Relaxed structures from a DFT study of interstitial H in amorphous InGaZnO4

They can include metastable forms and reference structures, such as a clean host or a free molecule. Learned potentials proposed many of the starting structures, and made any amorphous part.

A periodic cell (24 Ga, 1 H, 24 In, 96 O and 24 Zn atoms, charge +1), relaxed in r2SCAN:
169
Lattice="12.9229 0 0 0 12.9229 0 0 0 12.9229" pbc="T T T"
Ga 11.246 1.931 0.014
O 9.746 2.967 0.02
O 8.552 8.332 0.041
O 5.829 0.743 0.127
Ga 7.056 5.008 0.23
Ga 12.712 10.818 0.282
In 3.815 0.488 0.718
O 1.542 4.026 0.662
O 11.268 9.82 0.74
O 10.815 0.19 0.82
O 8.798 5.533 0.814
Ga 9.775 7.088 0.806
O 6.466 10.413 1.009
Ga 3.325 4.167 1.202
In 6.849 8.363 1.263
O 4.792 8.039 1.418
O 3.428 11.111 1.359
O 8.047 12.813 1.504
O 12.128 2.343 1.641
Ga 0.182 0.737 1.681
O 6.986 3.748 1.711
O 0.316 11.802 1.678
Ga 1.763 6.994 1.84
O 2.064 0.88 1.949
Zn 6.628 1.144 1.875
In 9.209 3.719 1.904
In 12.751 4.439 1.962
Ga 5.195 11.087 2.1
O 3.132 5.825 2.214
Ga 9.67 12.907 2.265
O 10.267 7.598 2.495
O 5.04 12.865 2.499
O 2.215 8.617 2.611
Zn 10.9 9.616 2.616
Zn 2.088 11.783 2.597
O 3.653 3.273 2.799
O 10.894 4.349 2.919
O 0.331 6.395 2.853
O 7.298 7.239 2.981
Ga 4.013 8.522 2.984
O 9.559 1.577 3.3
O 10.394 11.511 3.285
Zn 9.011 6.396 3.521
O 12.739 0.777 3.61
Ga 6.759 3.735 3.613
O 4.927 10.024 3.552
O 6.551 1.882 3.723
In 2.079 2.197 3.757
Zn 3.815 4.989 3.818
In 11.469 2.448 3.85
O 0.515 3.54 3.866
O 8.467 4.528 3.913
Zn 11.643 7.257 4.012
Zn 1.138 9.275 4.129
O 12.102 9.276 4.126
Zn 5.077 0.641 4.346
O 5.673 4.978 4.324
O 1.474 11.202 4.293
Ga 6.207 6.74 4.376
O 4.533 7.49 4.391
In 12.366 11.891 4.517
O 8.023 9.841 4.729
O 3.221 0.898 4.761
Zn 8.183 1.31 4.772
Zn 1.129 6.272 4.787
Zn 9.281 11.263 4.909
Zn 6.066 10.28 5.09
O 9.892 7.173 5.178
O 2.848 5.528 5.417
O 12.33 5.861 5.509
O 1.68 8.025 5.53
Zn 9.34 4.05 5.626
O 5.125 12.086 5.622
Ga 8.545 8.353 5.671
O 11.094 3.033 5.853
Zn 12.913 4.006 5.906
O 7.021 7.283 5.911
O 8.18 12.624 5.884
O 7.881 2.814 5.952
Zn 3.485 7.414 5.973
O 10.889 11.844 6.033
In 2.733 12.223 5.952
H 12.058 9.55 6.206
O 1.816 3.044 6.289
O 0.678 12.856 6.375
Zn 10.909 6.325 6.733
Ga 2.969 4.375 6.838
O 2.539 10.454 6.944
O 5.952 9.946 7.022
Zn 6.5 12.08 6.975
O 12.356 9.659 7.133
Zn 1.305 9.016 7.164
O 4.641 3.784 7.339
O 9.719 4.873 7.429
O 8.696 8.745 7.459
In 9.428 12.507 7.635
In 1.061 1.644 7.712
Ga 7.69 2.296 7.664
O 4.191 7.808 7.741
Zn 4.167 9.973 7.713
In 12.404 11.782 7.706
O 2.985 0.63 7.855
O 6.329 1.063 7.938
In 6.568 8.133 7.876
O 12.861 3.596 8.027
In 10.912 2.887 8.127
O 9.3 1.564 8.207
O 2.394 5.403 8.287
O 11.338 7.259 8.335
In 4.488 1.986 8.365
O 12.077 0.955 8.488
In 10.414 9.147 8.549
Zn 5.793 4.679 8.704
O 7.641 11.836 8.689
Ga 8.551 5.231 8.822
O 6.926 6.262 8.797
O 10.614 11.249 8.776
O 7.528 3.653 8.902
Ga 3.007 7.041 8.937
O 1.461 8.091 8.933
Zn 0.865 4.664 9.255
O 4.064 10.849 9.434
O 0.856 11.75 9.438
Ga 12.708 7.525 9.518
Ga 6.527 0.02 9.779
In 2.905 12.575 9.832
O 4.738 3.571 10.044
O 6.353 8.81 9.973
O 4.795 0.788 10.103
O 1.565 1.495 10.056
O 10.395 3.707 10.052
O 9.087 8.955 10.233
Zn 8.05 10.586 10.16
O 11.941 9.033 10.275
In 12.618 0.438 10.475
O 9.005 5.961 10.452
O 12.861 5.959 10.469
O 3.808 6.545 10.518
Zn 0.439 10.27 10.54
Ga 5.186 10.085 10.648
O 7.441 1.22 10.806
In 8.836 2.682 10.99
O 1.898 4.332 10.969
Ga 3.73 4.747 10.983
In 7.666 7.463 10.977
O 6.406 11.444 11.047
O 10.609 1.083 11.218
In 10.852 5.385 11.282
In 5.655 2.251 11.61
O 11.965 11.596 11.643
O 7.11 3.774 11.816
In 10.341 9.245 11.883
O 4.069 9.31 11.9
O 9.025 11.17 11.894
O 2.941 12.31 11.949
In 1.743 2.441 11.97
Ga 10.304 12.389 12.08
Ga 0.889 5.46 12.196
O 10.914 7.217 12.32
O 1.184 9.974 12.327
O 0.107 1.281 12.46
O 6.406 6.706 12.556
In 4.115 7.211 12.567
Ga 2.896 10.563 12.586
O 3.666 2.431 12.736
O 4.276 5.024 12.737
O 12.19 4.766 12.784
O 1.838 6.893 12.901
Zn 7.252 11.901 12.857

A periodic cell (24 Ga, 1 H, 24 In, 96 O and 24 Zn atoms, charge +1), relaxed in HSE06:
169
Lattice="12.9229 0 0 0 12.9229 0 0 0 12.9229" pbc="T T T"
Ga 11.246 1.92 0.021
O 9.736 2.933 0.047
O 8.54 8.331 0.044
O 5.82 0.768 0.129
Ga 7.069 5.011 0.224
Ga 12.722 10.812 0.268
In 3.818 0.49 0.705
O 1.53 4.035 0.656
O 11.278 9.819 0.724
O 10.822 0.182 0.825
O 8.815 5.528 0.783
Ga 9.77 7.092 0.8
O 6.459 10.395 1.022
Ga 3.306 4.188 1.201
In 6.838 8.351 1.258
O 4.788 8.03 1.402
O 3.422 11.102 1.357
O 8.063 12.79 1.511
O 12.142 2.337 1.63
O 0.327 11.809 1.646
Ga 0.188 0.735 1.674
O 7.012 3.774 1.711
Ga 1.758 6.987 1.843
O 2.07 0.873 1.941
Zn 6.635 1.111 1.876
In 9.216 3.744 1.896
In 12.753 4.428 1.96
Ga 5.179 11.07 2.099
O 3.133 5.831 2.216
Ga 9.685 12.897 2.272
O 10.259 7.583 2.485
O 5.035 12.849 2.484
O 2.218 8.602 2.618
Zn 10.921 9.615 2.609
Zn 2.074 11.777 2.591
O 3.631 3.283 2.789
O 0.337 6.368 2.849
O 10.904 4.322 2.906
O 7.285 7.24 2.974
Ga 4.015 8.499 2.975
O 9.578 1.55 3.315
O 10.413 11.506 3.292
Zn 8.995 6.41 3.526
O 4.933 9.998 3.543
O 12.734 0.779 3.595
Ga 6.777 3.732 3.605
O 6.556 1.881 3.712
In 2.082 2.188 3.726
In 11.471 2.444 3.843
Zn 3.822 4.99 3.819
O 0.518 3.512 3.856
O 8.48 4.526 3.908
Zn 11.636 7.24 4.006
O 12.103 9.217 4.107
Zn 1.13 9.275 4.129
Zn 5.063 0.633 4.332
O 5.686 4.971 4.31
O 1.441 11.212 4.292
Ga 6.206 6.734 4.374
O 4.529 7.468 4.38
In 12.375 11.94 4.553
O 3.204 0.9 4.759
Zn 8.188 1.312 4.771
Zn 1.126 6.281 4.8
O 8.034 9.84 4.751
Zn 9.293 11.263 4.908
Zn 6.066 10.278 5.091
O 9.876 7.164 5.181
O 2.845 5.514 5.422
O 12.333 5.847 5.516
O 1.685 8.03 5.535
Zn 9.346 4.037 5.632
O 5.134 12.088 5.614
Ga 8.541 8.349 5.682
O 11.097 3.02 5.846
Zn 12.901 3.985 5.908
O 7.008 7.296 5.904
O 8.197 12.622 5.889
O 7.881 2.812 5.951
Zn 3.485 7.404 5.968
O 10.903 11.857 6.039
In 2.718 12.243 5.961
H 12.074 9.579 6.221
O 1.789 3.048 6.331
O 0.675 12.864 6.396
Zn 10.91 6.326 6.736
Ga 2.951 4.372 6.849
O 2.565 10.47 6.921
O 5.959 9.943 7.028
Zn 6.508 12.094 6.968
O 12.381 9.693 7.138
Zn 1.322 9.039 7.163
O 4.612 3.77 7.355
O 9.725 4.869 7.442
O 8.697 8.723 7.469
In 9.426 12.516 7.634
In 1.054 1.645 7.738
Ga 7.691 2.299 7.663
O 4.176 7.813 7.742
Zn 4.175 9.98 7.723
In 12.398 11.796 7.725
O 2.981 0.642 7.869
O 6.33 1.071 7.937
In 6.571 8.135 7.877
In 10.901 2.895 8.149
O 12.838 3.581 8.06
O 9.308 1.569 8.182
O 2.384 5.413 8.289
O 11.351 7.296 8.315
In 4.492 1.978 8.367
O 12.082 0.95 8.512
In 10.401 9.149 8.558
Zn 5.785 4.672 8.699
O 7.648 11.857 8.696
Ga 8.534 5.236 8.814
O 6.916 6.262 8.769
O 10.598 11.242 8.751
O 7.518 3.662 8.88
Ga 2.999 7.048 8.939
O 1.457 8.1 8.936
Zn 0.853 4.678 9.253
O 4.068 10.854 9.447
O 0.86 11.757 9.44
Ga 12.704 7.542 9.514
Ga 6.534 0.026 9.789
In 2.912 12.579 9.838
O 6.355 8.799 9.976
O 4.803 0.79 10.096
O 1.571 1.488 10.066
O 4.73 3.574 10.057
O 10.37 3.707 10.078
O 9.087 8.967 10.243
Zn 8.068 10.608 10.164
O 11.934 9.041 10.278
O 9.004 5.984 10.43
In 12.632 0.443 10.486
O 12.844 5.974 10.462
O 3.788 6.545 10.521
Zn 0.442 10.271 10.535
Ga 5.198 10.083 10.646
O 7.436 1.244 10.794
In 8.834 2.682 11.03
O 1.882 4.338 10.973
Ga 3.714 4.748 10.984
In 7.672 7.473 10.983
O 6.418 11.44 11.049
O 10.618 1.079 11.231
In 10.845 5.398 11.273
In 5.65 2.255 11.605
O 11.981 11.608 11.64
O 7.108 3.767 11.824
In 10.34 9.24 11.884
O 4.079 9.309 11.898
O 9.048 11.172 11.897
O 2.968 12.303 11.946
In 1.741 2.452 11.965
Ga 10.325 12.386 12.086
Ga 0.876 5.468 12.196
O 10.892 7.223 12.307
O 1.197 9.981 12.317
O 0.111 1.297 12.45
O 6.413 6.699 12.549
In 4.107 7.209 12.559
Ga 2.907 10.56 12.581
O 3.651 2.425 12.724
O 4.252 5.033 12.733
O 12.177 4.793 12.786
O 1.831 6.89 12.907
Zn 7.276 11.859 12.874

A periodic cell (24 Ga, 24 In, 96 O and 24 Zn atoms), relaxed in r2SCAN:
168
Lattice="12.9229 0 0 0 12.9229 0 0 0 12.9229" pbc="T T T"
O 1.85 6.893 0.023
Ga 11.266 1.916 0.056
O 9.768 2.958 0.07
O 8.568 8.33 0.06
O 5.808 0.76 0.161
Ga 12.751 10.789 0.24
Ga 7.074 5.009 0.264
O 1.549 4.035 0.713
O 11.294 9.809 0.702
In 3.803 0.497 0.77
Ga 9.784 7.08 0.823
O 10.839 0.167 0.856
O 8.803 5.529 0.877
O 6.492 10.41 1.048
Ga 3.338 4.165 1.233
In 6.868 8.355 1.287
O 3.442 11.102 1.383
O 4.813 8.026 1.452
O 8.05 12.844 1.487
O 0.365 11.752 1.648
O 12.159 2.304 1.687
O 6.991 3.746 1.749
Ga 0.152 0.668 1.772
Zn 6.626 1.157 1.895
Ga 1.771 6.979 1.885
O 2.045 0.861 2.028
In 9.217 3.702 1.951
In 12.755 4.407 2.01
Ga 5.206 11.083 2.124
O 3.151 5.822 2.255
Ga 9.662 12.896 2.281
O 10.272 7.607 2.509
O 5.047 12.859 2.532
Zn 10.86 9.625 2.554
Zn 2.092 11.742 2.629
O 2.239 8.597 2.654
O 3.681 3.28 2.837
O 0.336 6.381 2.897
O 10.909 4.294 2.97
O 7.303 7.241 3.017
Ga 4.036 8.506 3.018
O 9.535 1.57 3.314
O 10.305 11.456 3.278
Zn 9.023 6.408 3.55
O 12.593 0.617 3.636
O 4.936 10.018 3.574
O 6.544 1.886 3.748
Ga 6.769 3.74 3.653
In 2.132 2.199 3.801
In 11.47 2.374 3.898
O 0.51 3.461 3.907
O 8.477 4.542 3.944
Zn 3.828 5.003 3.863
Zn 11.659 7.337 4.043
O 12.148 9.36 4.001
Zn 1.176 9.267 4.178
O 1.491 11.195 4.331
Zn 5.089 0.624 4.384
O 5.685 4.985 4.365
Ga 6.224 6.748 4.426
O 4.547 7.499 4.45
In 12.307 11.691 4.54
O 3.244 0.899 4.825
Zn 8.174 1.312 4.796
Zn 1.119 6.281 4.84
O 8.003 9.829 4.752
Zn 9.245 11.262 4.943
Zn 6.057 10.272 5.128
O 9.931 7.197 5.192
O 2.847 5.542 5.452
O 12.327 5.845 5.537
O 1.651 8.025 5.591
O 5.13 12.07 5.647
Zn 9.36 4.052 5.65
Ga 8.577 8.367 5.703
O 11.097 3.016 5.883
Zn 12.916 3.992 5.933
O 7.068 7.269 5.949
O 8.152 12.636 5.905
O 7.878 2.831 5.963
Zn 3.463 7.454 6.021
In 2.711 12.208 5.993
O 10.842 11.853 6.056
O 1.834 3.05 6.326
O 0.688 12.854 6.438
Zn 10.934 6.342 6.775
Ga 2.971 4.392 6.877
O 2.566 10.399 6.923
Zn 6.482 12.086 7.01
O 5.952 9.936 7.055
Zn 1.172 9.086 7.183
O 4.647 3.808 7.377
O 9.728 4.874 7.451
O 8.739 8.772 7.48
O 12.351 9.722 7.469
In 9.415 12.525 7.65
In 1.073 1.632 7.741
Ga 7.685 2.318 7.68
O 4.213 7.793 7.78
Zn 4.162 9.945 7.759
In 12.383 11.764 7.751
O 3.01 0.633 7.888
In 6.614 8.147 7.906
O 6.325 1.089 7.956
O 12.869 3.603 8.052
O 9.292 1.584 8.22
In 10.924 2.881 8.154
O 2.4 5.407 8.332
In 4.49 2.004 8.396
O 11.316 7.201 8.422
O 12.081 0.967 8.524
In 10.521 9.2 8.505
Zn 5.804 4.702 8.735
O 7.612 11.852 8.701
O 6.953 6.276 8.827
O 7.525 3.668 8.921
Ga 8.571 5.231 8.854
O 10.534 11.327 8.883
Ga 3.01 7.054 8.974
O 1.482 8.102 8.996
Zn 0.868 4.664 9.291
Ga 12.721 7.532 9.54
O 4.085 10.858 9.468
O 0.906 11.796 9.496
Ga 6.529 0.025 9.813
In 2.921 12.593 9.87
O 6.362 8.798 9.996
O 4.807 0.802 10.137
O 1.592 1.531 10.076
O 4.751 3.583 10.084
O 10.405 3.698 10.079
Zn 8.14 10.622 10.147
O 9.117 8.953 10.214
O 11.971 9.015 10.359
In 12.635 0.446 10.497
O 9.002 5.933 10.504
O 12.879 5.961 10.51
Zn 0.489 10.241 10.475
O 3.826 6.551 10.553
Ga 5.224 10.091 10.667
O 7.444 1.227 10.834
In 8.863 2.663 11.039
O 1.909 4.345 11.014
Ga 3.737 4.757 11.018
In 7.695 7.477 10.991
O 6.441 11.445 11.073
O 10.6 1.082 11.26
In 10.877 5.38 11.292
In 5.662 2.258 11.643
O 11.987 11.608 11.645
O 7.133 3.765 11.861
In 10.368 9.22 11.861
O 4.113 9.321 11.935
O 9.043 11.163 11.918
In 1.741 2.454 12.003
O 2.965 12.33 11.99
Ga 10.332 12.373 12.101
Ga 0.89 5.469 12.237
O 10.922 7.193 12.345
O 1.23 9.963 12.291
O 0.104 1.301 12.456
O 6.428 6.706 12.581
In 4.133 7.219 12.593
Ga 2.922 10.573 12.597
O 3.656 2.445 12.794
O 12.197 4.757 12.824
O 4.289 5.031 12.773
Zn 7.279 11.882 12.872

A periodic cell (24 Ga, 1 H, 24 In, 96 O and 24 Zn atoms, charge -1), relaxed in r2SCAN:
169
Lattice="12.9229 0 0 0 12.9229 0 0 0 12.9229" pbc="T T T"
O 5.803 0.711 0.105
Ga 11.214 1.953 0.078
O 9.695 2.948 0.138
O 8.525 8.354 0.058
Ga 7.019 5.039 0.219
Ga 12.761 10.778 0.248
O 8.843 5.521 0.615
In 3.801 0.464 0.691
O 1.579 4.022 0.661
O 11.28 9.863 0.711
O 10.898 0.169 0.897
Ga 9.692 7.127 0.948
O 6.479 10.45 1.036
Ga 3.367 4.184 1.19
O 4.705 8.178 1.306
In 6.804 8.387 1.266
O 3.425 11.115 1.279
O 8.105 12.904 1.355
O 0.401 11.772 1.615
Ga 0.146 0.692 1.663
O 12.089 2.348 1.706
O 6.921 3.811 1.677
Ga 1.772 6.945 1.825
O 2.055 0.894 1.926
Zn 6.621 1.09 1.85
In 9.178 3.908 1.958
In 12.812 4.366 1.963
Ga 5.142 11.044 2.089
O 3.234 5.865 2.173
Ga 9.652 12.855 2.279
O 10.391 7.683 2.522
O 5.01 12.828 2.493
O 2.199 8.55 2.645
Zn 10.916 9.59 2.607
Zn 2.129 11.789 2.563
O 7.189 7.054 2.735
O 3.644 3.292 2.792
O 0.383 6.272 2.812
O 10.946 4.503 2.955
Ga 4.014 8.414 2.961
O 10.173 11.382 3.237
O 9.592 1.466 3.365
O 4.768 10.006 3.531
O 12.737 0.71 3.575
Ga 6.723 3.675 3.574
O 6.543 1.813 3.685
In 2.106 2.164 3.734
Zn 3.819 5.016 3.825
Zn 10.998 6.327 3.814
In 11.449 2.37 3.88
O 0.491 3.439 3.878
O 8.457 4.242 3.911
O 12.271 9.807 4.086
Zn 1.275 9.366 4.168
Zn 5.083 0.608 4.343
O 5.668 4.914 4.339
Ga 6.324 6.656 4.26
O 1.687 11.276 4.303
O 4.6 7.441 4.388
O 7.765 9.63 4.615
In 12.495 11.917 4.643
Zn 0.961 6.33 4.747
O 3.276 0.987 4.846
Zn 8.184 1.252 4.762
Zn 9.093 11.057 4.804
Zn 5.926 10.151 5.06
O 10.204 7.463 5.349
O 2.74 5.517 5.375
O 12.232 5.688 5.474
O 1.589 8.019 5.544
Zn 9.269 3.947 5.637
Ga 8.53 8.285 5.641
Zn 11.287 9.148 5.605
O 5.076 12.035 5.626
O 8.117 12.487 5.795
O 11.064 2.963 5.867
Zn 12.895 3.91 5.926
O 7.104 7.098 5.851
Zn 3.425 7.38 5.9
H 9.905 10.017 5.926
O 7.85 2.677 6.013
In 2.811 12.214 5.973
O 11.024 12.254 6.102
O 1.769 3.022 6.335
O 0.764 12.814 6.43
Ga 2.906 4.384 6.815
Zn 10.932 6.247 6.801
O 2.523 10.405 6.931
O 5.906 9.854 6.995
Zn 6.479 11.958 6.952
Zn 1.191 9.061 7.187
O 12.282 9.668 7.23
O 4.573 3.779 7.319
O 9.686 4.815 7.425
O 8.616 8.57 7.493
In 9.425 12.476 7.496
In 1.049 1.61 7.746
Ga 7.677 2.22 7.732
O 4.136 7.743 7.687
Zn 4.127 9.881 7.709
In 12.364 11.763 7.745
In 6.548 8.029 7.816
O 2.988 0.625 7.879
O 6.283 1.014 7.944
O 12.803 3.57 8.065
O 9.29 1.488 8.25
In 10.87 2.839 8.17
O 2.312 5.393 8.27
In 4.472 1.984 8.365
O 11.322 7.223 8.377
In 10.369 9.122 8.514
O 12.087 0.945 8.559
O 7.625 11.827 8.633
Zn 5.76 4.64 8.652
Ga 8.52 5.19 8.829
O 6.882 6.184 8.756
O 10.493 11.228 8.779
O 7.492 3.611 8.913
Ga 2.951 7.025 8.904
O 1.425 8.09 8.965
Zn 0.793 4.663 9.271
O 4.133 10.883 9.372
O 0.865 11.749 9.449
Ga 12.673 7.521 9.561
Ga 6.504 12.92 9.745
In 2.91 12.556 9.818
O 6.28 8.697 9.914
O 4.706 3.552 10.024
O 4.784 0.781 10.117
O 1.569 1.494 10.088
O 10.323 3.706 10.101
Zn 8.217 10.709 10.124
O 9.07 8.98 10.246
O 11.906 9.019 10.325
O 8.991 6.009 10.41
In 12.636 0.448 10.526
O 12.804 5.949 10.509
O 3.764 6.528 10.479
Zn 0.421 10.245 10.495
Ga 5.237 10.059 10.569
O 7.42 1.199 10.785
Ga 3.699 4.737 10.95
O 1.868 4.324 10.96
In 7.656 7.497 10.973
O 6.456 11.406 11.007
In 8.818 2.645 11.081
O 10.598 1.096 11.309
In 10.745 5.379 11.402
In 5.644 2.24 11.598
O 12.009 11.629 11.644
O 7.086 3.77 11.813
O 4.067 9.311 11.795
In 10.33 9.19 11.912
O 9.066 11.184 11.906
O 2.906 12.305 11.917
In 1.747 2.448 11.992
Ga 0.846 5.451 12.183
Ga 10.355 12.375 12.162
O 1.205 9.922 12.271
O 10.874 7.193 12.434
O 0.099 1.316 12.518
O 6.37 6.722 12.512
In 4.113 7.215 12.507
Ga 2.907 10.543 12.517
O 3.678 2.424 12.733
O 4.272 5.021 12.69
O 12.186 4.67 12.781
Zn 7.251 11.894 12.821
O 1.82 6.866 12.885

A periodic cell (24 Ga, 1 H, 24 In, 96 O and 24 Zn atoms, charge -1), relaxed in HSE06:
169
Lattice="12.9229 0 0 0 12.9229 0 0 0 12.9229" pbc="T T T"
O 5.777 0.741 0.102
Ga 11.213 1.945 0.093
O 8.519 8.355 0.057
O 9.694 2.936 0.17
Ga 7.032 5.043 0.214
Ga 12.785 10.767 0.231
O 8.848 5.529 0.614
In 3.793 0.471 0.681
O 1.563 4.033 0.664
O 11.309 9.846 0.683
O 10.912 0.16 0.909
Ga 9.698 7.135 0.934
O 6.482 10.439 1.053
Ga 3.346 4.204 1.19
O 8.114 0.008 1.313
O 4.713 8.156 1.3
In 6.804 8.382 1.268
O 3.429 11.116 1.273
O 0.425 11.771 1.582
Ga 0.137 0.678 1.667
O 12.095 2.341 1.71
O 6.941 3.838 1.679
Zn 6.618 1.08 1.838
Ga 1.765 6.941 1.826
O 2.05 0.891 1.927
In 9.184 3.938 1.957
In 12.807 4.356 1.967
Ga 5.136 11.039 2.087
O 3.227 5.871 2.18
Ga 9.641 12.843 2.267
O 10.41 7.681 2.5
O 5.006 12.821 2.481
O 2.2 8.54 2.645
Zn 10.911 9.601 2.586
Zn 2.129 11.793 2.559
O 7.19 7.081 2.746
O 3.628 3.308 2.784
O 0.389 6.254 2.815
Ga 4.014 8.399 2.95
O 10.951 4.497 2.95
O 10.06 11.323 3.175
O 9.606 1.421 3.382
O 4.768 9.99 3.518
O 12.697 0.673 3.561
Ga 6.737 3.672 3.566
O 6.538 1.813 3.673
In 2.119 2.164 3.708
Zn 3.83 5.024 3.829
Zn 11.013 6.335 3.806
In 11.445 2.347 3.874
O 0.489 3.399 3.872
O 8.474 4.208 3.908
O 12.266 9.857 4.085
Zn 1.265 9.372 4.156
Zn 5.067 0.607 4.331
O 5.684 4.917 4.32
Ga 6.326 6.662 4.263
O 1.707 11.283 4.308
O 4.597 7.433 4.382
O 7.734 9.606 4.631
In 12.555 11.934 4.705
O 3.259 0.99 4.843
Zn 8.179 1.251 4.758
Zn 0.961 6.326 4.758
Zn 9.041 11.039 4.77
Zn 5.898 10.135 5.07
O 10.215 7.485 5.345
O 2.741 5.505 5.384
O 12.233 5.679 5.481
O 1.584 8.026 5.536
Zn 9.276 3.918 5.648
Ga 8.531 8.279 5.644
Zn 11.281 9.191 5.601
O 5.071 12.039 5.628
O 8.123 12.479 5.794
O 11.066 2.94 5.855
Zn 12.873 3.888 5.927
O 7.105 7.097 5.853
Zn 3.417 7.376 5.896
H 9.879 10.042 5.938
O 7.845 2.667 6.014
In 2.823 12.22 5.983
O 11.057 12.257 6.121
O 1.743 3.025 6.376
O 0.781 12.807 6.46
Ga 2.888 4.379 6.828
Zn 10.927 6.256 6.797
O 2.54 10.413 6.925
Zn 6.484 11.962 6.95
O 5.897 9.847 7.008
Zn 1.196 9.076 7.179
O 12.289 9.691 7.23
O 4.547 3.766 7.335
O 9.691 4.813 7.434
O 8.622 8.564 7.493
In 9.433 12.473 7.471
Ga 7.68 2.215 7.733
O 4.113 7.744 7.69
Zn 4.121 9.872 7.739
In 1.048 1.604 7.768
In 6.563 8.036 7.818
In 12.361 11.769 7.774
O 2.989 0.636 7.899
O 6.282 1.02 7.948
O 12.778 3.554 8.092
O 9.302 1.484 8.214
In 10.862 2.836 8.198
O 2.301 5.396 8.276
In 4.478 1.98 8.372
O 11.328 7.249 8.364
In 10.364 9.124 8.511
O 12.099 0.938 8.585
Zn 5.754 4.635 8.643
O 7.633 11.849 8.633
O 6.875 6.184 8.723
Ga 8.503 5.193 8.817
O 10.473 11.22 8.761
O 7.483 3.618 8.887
Ga 2.938 7.026 8.908
O 1.416 8.092 8.963
Zn 0.783 4.666 9.272
O 4.133 10.879 9.399
O 0.875 11.755 9.455
Ga 12.667 7.531 9.558
Ga 6.517 0.006 9.751
In 2.921 12.561 9.825
O 6.293 8.688 9.919
O 4.697 3.558 10.036
O 4.795 0.783 10.113
O 1.573 1.492 10.104
O 10.302 3.696 10.129
Zn 8.256 10.737 10.115
O 9.079 8.988 10.247
O 11.91 9.029 10.323
O 8.983 6.013 10.395
In 12.654 0.453 10.541
O 12.791 5.958 10.502
O 3.742 6.528 10.485
Zn 0.442 10.238 10.487
Ga 5.262 10.058 10.572
O 7.418 1.227 10.774
O 1.852 4.329 10.97
Ga 3.682 4.739 10.955
In 7.674 7.508 10.982
O 6.479 11.406 11.004
In 8.817 2.645 11.133
O 10.602 1.095 11.332
In 10.745 5.387 11.381
In 5.636 2.245 11.592
O 12.033 11.642 11.645
O 7.084 3.76 11.826
O 4.097 9.314 11.805
In 10.338 9.189 11.901
O 9.099 11.182 11.905
O 2.928 12.302 11.914
In 1.736 2.461 11.994
Ga 0.832 5.46 12.186
Ga 10.382 12.372 12.172
O 1.232 9.925 12.256
O 10.85 7.195 12.404
O 0.098 1.334 12.516
O 6.38 6.716 12.502
In 4.12 7.215 12.498
Ga 2.93 10.544 12.51
O 3.655 2.427 12.726
O 4.251 5.033 12.69
O 12.172 4.698 12.784
Zn 7.278 11.857 12.827
O 1.812 6.864 12.891
